Relaxed point defects in SnCu2SeS2 (Cc)

Each is one defect in a periodic cell, named by the atoms that it adds and removes. Nearby atoms may have rearranged, and its site needn't be the most stable one. Unless it was free, the lattice is the bulk crystal's, which may come from another functional.

Cu in place of one Sn atom (Cu17S16Se8Sn7, charge -3), loosely relaxed in r2SCAN+rVV10:
48
Lattice="-5.6039 -5.8209 6.363 5.6039 -5.8209 -6.363 7.8335 -5.8209 6.3356" pbc="T T T"
Sn 4.381 -6.945 -3.412
Cu 7.746 -8.557 -3.147
S 4.349 -10.67 -0.902
S 10.978 -10.684 -0.874
S 1.175 -8.566 -0.87
S 7.879 -8.507 -0.86
S 0.945 -4.831 -0.854
Se 4.541 -6.951 -0.778
Se 1.141 -1.122 -0.712
Sn 6.689 -10.531 -0.202
Sn 3.274 -4.715 -0.209
Cu 3.273 -8.883 0.012
Cu 10 -8.796 -0.016
Cu 0.066 -6.762 -0.037
Cu 6.916 -6.657 0.046
S 3.263 -12.612 2.3
S 9.877 -12.625 2.291
S 3.444 -8.9 2.293
S 10.098 -8.872 2.298
S -0.154 -6.807 2.28
S 6.589 -6.816 2.316
S 0.054 -3.08 2.326
Se 0.08 -10.552 2.408
Se 6.723 -10.527 2.416
Se 3.382 -4.719 2.417
Sn 2.16 -6.983 2.999
Cu 8.876 -14.494 3.177
Sn 5.55 -12.778 3.17
Cu 9.074 -10.703 3.198
Cu -1.223 -8.616 3.182
Cu -1.058 -4.905 3.154
Cu 5.761 -4.897 3.226
Cu 2.446 -10.704 3.265
Cu 5.504 -8.552 3.312
S 2.193 -10.654 5.494
S 5.571 -8.714 5.543
S -1.091 -8.572 5.48
Se 2.257 -7.026 5.614
Se 5.553 -12.58 5.678
Sn 7.712 -16.333 6.121
Cu 4.339 -10.497 6.131
Cu 1.006 -8.985 6.373
Cu 7.648 -8.88 6.364
Cu 4.632 -6.847 6.371
Cu -2.1 -6.736 6.375
Se 4.526 -10.523 8.6
S 1.147 -8.888 8.663
Sn 3.34 -12.644 9.339

Cu in place of one Sn atom (Cu17S16Se8Sn7, charge -2, atomic moments summing to 0.9 μB), loosely relaxed in r2SCAN+rVV10:
48
Lattice="-5.6039 -5.8209 6.363 5.6039 -5.8209 -6.363 7.8335 -5.8209 6.3356" pbc="T T T"
Sn 4.392 -6.952 -3.384
Cu 7.729 -8.565 -3.145
S 4.334 -10.668 -0.912
S 11.01 -10.679 -0.869
S 1.168 -8.571 -0.874
S 7.876 -8.523 -0.859
S 0.953 -4.841 -0.856
Se 4.526 -6.954 -0.757
Sn 6.677 -10.539 -0.214
Sn 3.278 -4.711 -0.198
Cu 3.256 -8.895 0.026
Cu 10.002 -8.805 -0.022
Cu 0.065 -6.765 -0.031
Cu 6.898 -6.668 0.032
S 3.253 -12.625 2.3
S 9.903 -12.614 2.289
S 3.428 -8.92 2.316
S 10.103 -8.876 2.292
S -0.154 -6.805 2.285
S 6.585 -6.808 2.313
S 0.043 -3.082 2.3
Se 0.066 -10.545 2.437
Se 6.735 -10.533 2.405
Se 3.382 -4.717 2.43
Sn 2.154 -6.979 3.007
Cu 8.877 -14.471 3.172
Sn 5.542 -12.774 3.159
Cu 9.077 -10.7 3.197
Cu -1.234 -8.599 3.201
Cu -1.062 -4.895 3.15
Cu 5.752 -4.891 3.224
Cu 2.425 -10.732 3.278
Cu 5.504 -8.564 3.285
S 2.213 -10.667 5.522
S 5.581 -8.695 5.528
S -1.076 -8.573 5.494
Se 2.259 -7.01 5.611
Se -4.445 -6.935 5.617
Se 5.555 -12.585 5.667
Sn 7.728 -16.335 6.144
Cu 4.357 -10.459 6.142
Cu 7.666 -8.873 6.333
Cu 1.015 -9 6.375
Cu 4.624 -6.842 6.362
Cu -2.096 -6.739 6.378
Se 4.512 -10.504 8.6
S 1.147 -8.883 8.669
Sn 3.341 -12.652 9.302

Sn in place of one S atom (Cu16S15Se8Sn9, charge -2), loosely relaxed in r2SCAN+rVV10:
48
Lattice="-5.6039 -5.8209 6.363 5.6039 -5.8209 -6.363 7.8335 -5.8209 6.3356" pbc="T T T"
Sn 4.89 -6.902 -3.692
S 1.35 -8.633 -0.995
S 11.162 -10.637 -0.917
S 7.902 -8.616 -0.877
Se 4.599 -6.949 -0.904
S 1.08 -4.835 -0.897
Se 1.101 -1.123 -0.744
S 4.354 -10.758 -0.643
Sn 6.741 -10.601 -0.123
Sn 3.389 -4.817 -0.126
Cu 10.026 -8.877 -0.017
Cu 6.876 -6.761 -0.03
Cu 3.375 -8.817 0.058
Cu -0.086 -3.129 0.106
Sn -0.514 -6.843 2.122
S 10.178 -12.634 2.192
S 6.519 -6.765 2.243
S 9.905 -8.954 2.27
S 3.577 -8.873 2.329
S 2.641 -12.595 2.355
S -0.041 -3.535 2.36
Se 6.809 -10.669 2.465
Se -0.013 -9.78 2.473
Se 3.524 -4.752 2.473
Sn 5.141 -12.774 2.864
Sn 2.159 -6.987 2.924
Cu 8.844 -14.117 3.144
Cu 9.189 -10.932 3.192
Cu 2.274 -10.518 3.193
Cu 5.667 -8.646 3.178
Cu 5.863 -4.803 3.183
Cu 2.013 -2.984 3.217
Cu -1.386 -4.873 3.513
Cu -1.773 -8.559 3.593
S 5.723 -8.618 5.449
Se 5.681 -12.784 5.503
S 2.123 -10.654 5.484
Se 2.399 -6.959 5.595
S -1.081 -8.567 5.69
Cu 8.072 -12.652 6.007
Sn 4.457 -10.556 6.163
Sn 7.836 -16.251 6.28
Cu 4.727 -6.749 6.27
Cu 1.094 -8.857 6.409
Cu -2.186 -6.809 6.606
S 1.174 -8.75 8.677
Se 4.309 -10.45 8.773
Sn 3.181 -12.741 9.34

Sn in place of one Se atom (Cu16S16Se7Sn9, charge -2), loosely relaxed in r2SCAN+rVV10:
48
Lattice="-5.6039 -5.8209 6.363 5.6039 -5.8209 -6.363 7.8335 -5.8209 6.3356" pbc="T T T"
Sn 4.439 -6.902 -3.491
Cu 7.56 -8.467 -3.162
S 11.081 -10.679 -1.017
S 1.211 -8.62 -0.97
S 7.914 -8.602 -0.903
S 0.976 -4.871 -0.887
Se 1.129 -1.132 -0.862
S 4.357 -10.707 -0.786
Se 4.498 -6.969 -0.769
Sn 3.306 -4.712 -0.234
Sn 6.68 -10.512 -0.075
Cu 0.144 -6.83 -0.058
Cu 3.241 -8.9 0.01
Cu 10.045 -8.896 -0.036
Cu 6.848 -6.803 -0.016
S 9.919 -12.637 2.22
S -0.139 -6.814 2.244
S 2.379 -12.212 2.3
S 10.176 -8.934 2.264
S 3.481 -8.734 2.28
S 6.542 -6.886 2.253
S -0.09 -3.205 2.322
Se 3.384 -4.555 2.391
Se 6.716 -10.727 2.47
Sn 5.145 -13.099 2.694
Sn 0.265 -10.356 2.656
Sn 2.179 -6.803 2.98
Cu 8.969 -14.449 3.125
Cu 5.764 -4.903 3.067
Cu 9.112 -10.746 3.175
Cu 5.569 -8.709 3.222
Cu -1 -5.024 3.324
Cu -1.33 -8.386 3.374
Cu 2.717 -10.391 3.522
Se 5.653 -12.804 5.47
S 5.649 -8.586 5.478
S -1.122 -8.448 5.627
Se 2.284 -6.924 5.578
S 2.152 -10.651 5.659
Sn 7.761 -16.335 6.228
Sn 4.531 -10.616 6.179
Cu 4.657 -6.72 6.32
Cu 7.743 -8.894 6.366
Cu 0.999 -8.827 6.422
Cu -2.201 -6.681 6.613
S 1.327 -8.975 8.646
Se 4.572 -10.605 8.794
Sn 3.257 -12.801 9.268

Sn in place of one Cu atom (Cu15S16Se8Sn9, charge +3), relaxed in r2SCAN+rVV10:
48
Lattice="-5.6039 -5.8209 6.363 5.6039 -5.8209 -6.363 7.8335 -5.8209 6.3356" pbc="T T T"
Sn 4.366 -6.961 -3.34
Cu 7.707 -8.56 -3.143
S 4.349 -10.675 -0.886
S 10.98 -10.66 -0.909
S 1.218 -8.756 -0.931
S 7.876 -8.538 -0.886
S 1.037 -4.683 -0.946
Se 4.526 -6.981 -0.736
Sn 6.662 -10.495 -0.185
Sn 3.439 -4.702 -0.144
Cu 3.282 -8.91 0.042
Sn 0.081 -6.758 -0.011
Cu 6.86 -6.744 0.032
Cu 9.887 -8.954 0.066
S 3.182 -12.625 2.303
S 9.901 -12.623 2.285
S 3.406 -8.955 2.304
S 10.12 -8.875 2.312
S 6.524 -6.796 2.287
S 0.045 -3.046 2.299
Se 6.734 -10.494 2.426
Se 0.038 -10.555 2.477
S -0.126 -6.794 2.46
Se 3.39 -4.638 2.451
Sn 5.529 -12.766 2.834
Cu 8.837 -14.429 3.123
Cu 9.069 -10.698 3.106
Sn 2.336 -6.949 3.067
Cu 2.384 -10.736 3.223
Cu -1.239 -8.622 3.218
Cu 5.467 -8.569 3.204
Cu 5.723 -4.901 3.204
Cu -0.975 -4.841 3.224
S 2.055 -10.672 5.474
S -1.067 -8.524 5.475
S 5.658 -8.528 5.463
Se 5.416 -12.77 5.553
Se -4.379 -6.904 5.606
Se 2.264 -6.944 5.641
Sn 7.64 -16.492 6.239
Sn 4.325 -10.371 6.218
Cu 1.001 -8.888 6.381
Cu 7.737 -8.782 6.358
Cu -2.041 -6.735 6.428
Cu 4.609 -6.743 6.381
S 1.155 -8.937 8.656
Se 4.523 -10.543 8.806
Sn 3.228 -12.757 9.325

Sn in place of one Cu atom (Cu15S16Se8Sn9, charge +1), loosely relaxed in r2SCAN+rVV10:
48
Lattice="-5.6039 -5.8209 6.363 5.6039 -5.8209 -6.363 7.8335 -5.8209 6.3356" pbc="T T T"
Sn 4.357 -6.832 -3.253
Cu 7.921 -8.462 -3.015
S 1.346 -5.069 -1.147
S 11.056 -10.659 -0.935
S 1.103 -8.612 -0.884
S 4.248 -10.677 -0.838
S 7.969 -8.564 -0.775
Se 4.535 -6.989 -0.654
Se 1.056 -1.256 -0.669
Sn 6.588 -10.465 -0.208
Sn 3.507 -4.67 -0.126
Cu 3.166 -8.891 0.011
Cu 10.081 -8.866 0.001
Cu 0.213 -6.69 -0.015
Cu 6.873 -6.781 0.052
S 9.943 -12.723 2.194
S 3.254 -12.552 2.31
S 3.325 -8.897 2.267
S 10.206 -8.846 2.26
S 6.569 -6.779 2.298
S -0.124 -6.722 2.273
Se 0.032 -10.496 2.446
Se 6.801 -10.491 2.398
Se 3.407 -4.634 2.457
S 0.152 -2.95 2.757
Cu 9.193 -10.725 2.903
Sn 5.573 -12.726 2.972
Cu 5.436 -8.576 3.026
Sn 2.187 -6.896 2.985
Cu 8.839 -14.434 3.184
Cu 2.363 -10.699 3.228
Cu -1.172 -8.516 3.178
Cu 5.763 -4.865 3.163
Cu -1.021 -4.873 3.263
S 5.295 -8.528 5.276
S 1.93 -10.666 5.463
S -1.057 -8.474 5.453
Se 5.646 -12.698 5.585
Se 2.221 -6.867 5.597
Sn 4.216 -10.548 6.134
Sn 7.743 -16.399 6.175
Cu 4.561 -6.681 6.31
Cu 0.998 -8.811 6.369
Cu -2.196 -6.767 6.392
Sn 7.401 -9.614 6.655
S 1.169 -8.875 8.634
Se 4.481 -10.556 8.77
Sn 3.266 -12.812 9.392

Sn in place of one Cu atom (Cu15S16Se8Sn9, charge +2, atomic moments summing to 0.8 μB), loosely relaxed in r2SCAN+rVV10:
48
Lattice="-5.6039 -5.8209 6.363 5.6039 -5.8209 -6.363 7.8335 -5.8209 6.3356" pbc="T T T"
Sn 4.386 -6.959 -3.342
Cu 7.706 -8.557 -3.152
S 1.267 -8.79 -0.981
S 1.132 -4.587 -1.041
S 11.01 -10.679 -0.902
S 7.842 -8.556 -0.891
S 4.325 -10.656 -0.848
Se 4.513 -6.97 -0.723
Sn 6.644 -10.516 -0.177
Sn 3.423 -4.677 -0.13
Cu 9.872 -8.982 0.016
Sn 0.105 -6.709 0.015
Cu 6.85 -6.746 0.032
Cu 3.276 -8.889 0.088
S 10.144 -8.841 2.249
S 3.151 -12.617 2.267
S 9.915 -12.629 2.291
S 3.404 -8.936 2.338
S 6.533 -6.795 2.289
S 0.043 -3.067 2.296
Se 6.744 -10.507 2.435
Se 0.021 -10.529 2.467
Se 3.383 -4.666 2.474
S -0.131 -6.813 2.617
Sn 5.491 -12.762 2.842
Cu 9.103 -10.674 3.036
Cu 8.832 -14.434 3.098
Sn 2.288 -6.955 3.107
Cu 2.363 -10.738 3.217
Cu 5.483 -8.57 3.207
Cu 5.724 -4.903 3.205
Cu -1.269 -8.637 3.269
Cu -0.956 -4.835 3.27
Se 5.38 -12.805 5.498
S 2.034 -10.67 5.47
S 5.658 -8.558 5.469
S -1.057 -8.517 5.516
Se -4.439 -6.915 5.606
Se 2.307 -6.944 5.689
Sn 7.688 -16.441 6.212
Sn 4.328 -10.435 6.165
Cu 1.016 -8.876 6.387
Cu 7.728 -8.839 6.36
Cu 4.651 -6.758 6.401
Cu -2.103 -6.729 6.385
S 1.141 -8.925 8.659
Se 4.546 -10.545 8.757
Sn 3.247 -12.742 9.325

One Cu vacancy (Cu31S32Se16Sn16, charge -1), relaxed in r2SCAN+rVV10:
95
Lattice="-13.4374 0 0.0273 -6.7187 11.6418 0.0137 4.4891 0 -12.7123" pbc="T T T"
Cu -5.717 2.748 -12.665
Cu 1.01 2.748 -12.677
Cu -8.771 4.932 -12.664
Cu -2.078 4.869 -12.672
Cu -2.353 8.564 -12.669
Cu -12.153 10.669 -12.658
Cu -5.537 10.689 -12.682
S -5.554 2.787 -10.388
S 1.17 2.775 -10.4
S -2.396 4.849 -10.404
S -9.115 4.863 -10.388
S -8.908 8.607 -10.44
S -2.182 8.604 -10.394
S -12.457 10.678 -10.377
S -5.77 10.658 -10.396
Se -8.908 1.1 -10.242
Se -2.2 1.093 -10.25
Se -12.26 6.921 -10.235
Se -5.545 6.932 -10.249
Sn -6.812 4.723 -9.68
Sn -0.088 4.715 -9.699
Sn -10.144 10.477 -9.681
Sn -3.467 10.525 -9.689
Cu 0.146 0.939 -9.506
Cu -6.561 0.95 -9.489
Cu -10.187 3.081 -9.481
Cu -3.475 3.073 -9.492
Cu -9.899 6.813 -9.485
Cu -3.206 6.771 -9.499
Cu -13.541 8.897 -9.471
Cu -6.885 8.892 -9.478
S -6.878 0.971 -7.222
S -0.157 0.972 -7.235
S -10.03 3.037 -7.206
S -3.317 3.034 -7.215
S -10.239 6.792 -7.216
S -3.507 6.791 -7.228
S -13.389 8.857 -7.197
S -6.666 8.859 -7.207
Se -13.388 4.718 -7.058
Se -6.668 4.722 -7.066
Se -10.028 10.538 -7.06
Se -16.744 10.54 -7.048
Sn -11.295 1.113 -6.477
Sn -4.577 1.101 -6.494
Sn -14.649 6.936 -6.45
Sn -7.941 6.941 -6.488
Cu -7.953 2.746 -6.305
Cu -1.237 2.746 -6.319
Cu -11.044 4.873 -6.305
Cu -4.324 4.875 -6.317
Cu -11.313 8.566 -6.294
Cu -4.59 8.565 -6.312
Cu -14.402 10.692 -6.294
Cu -7.687 10.694 -6.313
S -7.795 2.773 -4.029
S -1.077 2.781 -4.042
S -11.356 4.85 -4.038
S -4.63 4.848 -4.047
S -11.16 8.591 -4.019
S -4.429 8.6 -4.041
S -14.706 10.656 -4.026
S -7.998 10.669 -4.043
Se -11.151 1.096 -3.869
Se -4.44 1.088 -3.887
Se -7.792 6.919 -3.878
Se -14.507 6.931 -3.849
Sn -9.06 4.698 -3.298
Sn -2.331 4.713 -3.303
Sn -5.699 10.516 -3.306
Sn -12.417 10.507 -3.244
Cu -8.803 0.93 -3.124
Cu -2.095 0.945 -3.143
Cu -12.435 3.078 -3.115
Cu -5.716 3.073 -3.133
Cu -12.153 6.748 -3.057
Cu -5.445 6.768 -3.135
Cu -9.083 8.898 -3.122
Cu -15.819 8.915 -3.045
S -9.115 0.973 -0.854
S -2.424 0.956 -0.876
S -5.561 3.03 -0.857
S -5.752 6.787 -0.865
S -12.291 3.055 -0.838
S -12.492 6.86 -0.826
S -15.581 8.864 -0.808
S -8.925 8.866 -0.842
Se -15.634 4.736 -0.678
Se -8.913 4.726 -0.699
Se -18.988 10.544 -0.675
Se -12.361 10.458 -0.652
Sn -10.223 6.943 -0.157
Sn -13.555 1.117 -0.139
Sn -6.8 1.078 -0.148
Sn -16.875 6.997 -0.142
